Relaxed surfaces of Ru3Ge (P4/mmm)

Miller indices refer to the conventional cell with roughly a = 2.8 Å, c = 6.8 Å. A slab's termination, or an adsorbate's site, needn't be the most stable one. Unless it was free, the lattice is the bulk crystal's, which may come from another functional.

A (001) slab with F added as an adsorbate (1 F, 16 Ge and 48 Ru atoms), relaxed in r2SCAN with the first 36 atoms held:
65
Lattice="8.0492 0 0 0 8.0492 0 0 0 27.8236" pbc="T T F"
Ge 0 0 6.181
Ge 4.025 0 6.181
Ge 0 4.025 6.181
Ge 4.025 4.025 6.181
Ru 2.012 0 7.603
Ru 6.037 0 7.603
Ru 0 2.012 7.603
Ru 4.025 2.012 7.603
Ru 2.012 4.025 7.603
Ru 6.037 4.025 7.603
Ru 0 6.037 7.603
Ru 4.025 6.037 7.603
Ru 2.012 2.012 9.242
Ru 6.037 2.012 9.242
Ru 2.012 6.037 9.242
Ru 6.037 6.037 9.242
Ru 0 0 9.326
Ru 4.025 0 9.326
Ru 0 4.025 9.326
Ru 4.025 4.025 9.326
Ru 2.012 0 11.132
Ru 6.037 0 11.132
Ru 0 2.012 11.132
Ru 4.025 2.012 11.132
Ru 2.012 4.025 11.132
Ru 6.037 4.025 11.132
Ru 0 6.037 11.132
Ru 4.025 6.037 11.132
Ge 2.012 2.012 12.643
Ge 6.037 2.012 12.643
Ge 2.012 6.037 12.643
Ge 6.037 6.037 12.643
Ge 0 0 12.68
Ge 4.025 0 12.68
Ge 0 4.025 12.68
Ge 4.025 4.025 12.68
Ru 6.037 0.002 14.193
Ru 4.027 2.012 14.187
Ru 8.047 2.012 14.187
Ru 2.012 4.027 14.187
Ru 6.037 4.023 14.193
Ru 0.002 6.037 14.193
Ru 4.023 6.037 14.193
Ru 2.012 8.047 14.187
Ru 2.012 2.012 15.99
Ru 6.037 2.012 16.019
Ru 2.012 6.037 16.019
Ru 6.037 6.037 15.989
Ru 0.002 0.002 16.087
Ru 4.022 0.002 16.087
Ru 0.002 4.022 16.087
Ru 4.022 4.022 16.087
Ru 2.012 0.028 17.716
Ru 0.028 2.012 17.716
Ru 3.997 2.012 17.716
Ru 2.012 3.997 17.716
Ru 6.037 4.042 17.722
Ru 4.042 6.037 17.722
Ru 8.032 6.037 17.722
Ru 6.037 8.032 17.722
Ge 6.037 2.012 19.099
Ge 2.012 6.037 19.099
Ge 2.012 2.012 19.244
Ge 6.037 6.037 19.165
F 2.012 2.012 20.989

A (001) slab (16 Ge and 48 Ru atoms), relaxed in r2SCAN with the first 36 atoms held:
64
Lattice="8.0492 0 0 0 8.0492 0 0 0 27.8236" pbc="T T F"
Ge 0 0 6.181
Ge 4.025 0 6.181
Ge 0 4.025 6.181
Ge 4.025 4.025 6.181
Ru 2.012 0 7.603
Ru 6.037 0 7.603
Ru 0 2.012 7.603
Ru 4.025 2.012 7.603
Ru 2.012 4.025 7.603
Ru 6.037 4.025 7.603
Ru 0 6.037 7.603
Ru 4.025 6.037 7.603
Ru 2.012 2.012 9.242
Ru 6.037 2.012 9.242
Ru 2.012 6.037 9.242
Ru 6.037 6.037 9.242
Ru 0 0 9.326
Ru 4.025 0 9.326
Ru 0 4.025 9.326
Ru 4.025 4.025 9.326
Ru 2.012 0 11.132
Ru 6.037 0 11.132
Ru 0 2.012 11.132
Ru 4.025 2.012 11.132
Ru 2.012 4.025 11.132
Ru 6.037 4.025 11.132
Ru 0 6.037 11.132
Ru 4.025 6.037 11.132
Ge 2.012 2.012 12.643
Ge 6.037 2.012 12.643
Ge 2.012 6.037 12.643
Ge 6.037 6.037 12.643
Ge 0 0 12.68
Ge 4.025 0 12.68
Ge 0 4.025 12.68
Ge 4.025 4.025 12.68
Ru 6.037 0 14.193
Ru 4.026 2.012 14.193
Ru 8.048 2.012 14.193
Ru 2.012 4.026 14.193
Ru 6.037 4.024 14.193
Ru 0 6.037 14.193
Ru 4.024 6.037 14.193
Ru 2.012 8.048 14.193
Ru 2.012 2.012 16.003
Ru 6.037 2.012 16.004
Ru 2.012 6.037 16.004
Ru 6.037 6.037 16.001
Ru 0 0 16.091
Ru 4.025 0 16.091
Ru 0 4.025 16.091
Ru 4.025 4.025 16.091
Ru 2.012 0 17.731
Ru 6.037 0.001 17.732
Ru 0 2.012 17.731
Ru 4.024 2.012 17.731
Ru 2.012 4.024 17.731
Ru 6.037 4.024 17.732
Ru 0.001 6.037 17.732
Ru 4.024 6.037 17.732
Ge 2.012 2.012 19.147
Ge 6.037 2.012 19.146
Ge 2.012 6.037 19.146
Ge 6.037 6.037 19.146
